Relaxed point defects in S2HfNa (P63/mmc)

Each is one defect in a periodic cell, named by the atoms that it adds and removes. Nearby atoms may have rearranged, and its site needn't be the most stable one. Unless it was free, the lattice is the bulk crystal's, which may come from another functional.

One interstitial He atom (HeHf6Na6S12), relaxed in r2SCAN with the lattice free:
25
Lattice="-5.4542 -3.149 0 5.4542 -3.149 0 0 0 13.7783" pbc="T T T"
Hf -1.818 -3.149 0.016
Hf 1.818 -3.149 0.016
Hf 0 0 0.007
S -3.638 -2.1 1.522
S 0 -2.097 1.522
S 3.638 -2.1 1.522
Na 0 -4.121 3.482
Na -1.886 -1.089 3.482
Na 1.886 -1.089 3.482
He 0 0 3.484
S -3.638 -2.1 5.443
S 0 -2.097 5.443
S 3.638 -2.1 5.443
Hf -1.818 -3.149 6.949
Hf 1.818 -3.149 6.949
Hf 0 0 6.958
S 0 -4.197 8.457
S -1.82 -1.051 8.457
S 1.82 -1.051 8.457
Na -3.637 -2.1 10.371
Na 0 -2.098 10.371
Na 3.637 -2.1 10.371
S 0 -4.197 12.286
S -1.82 -1.051 12.286
S 1.82 -1.051 12.286
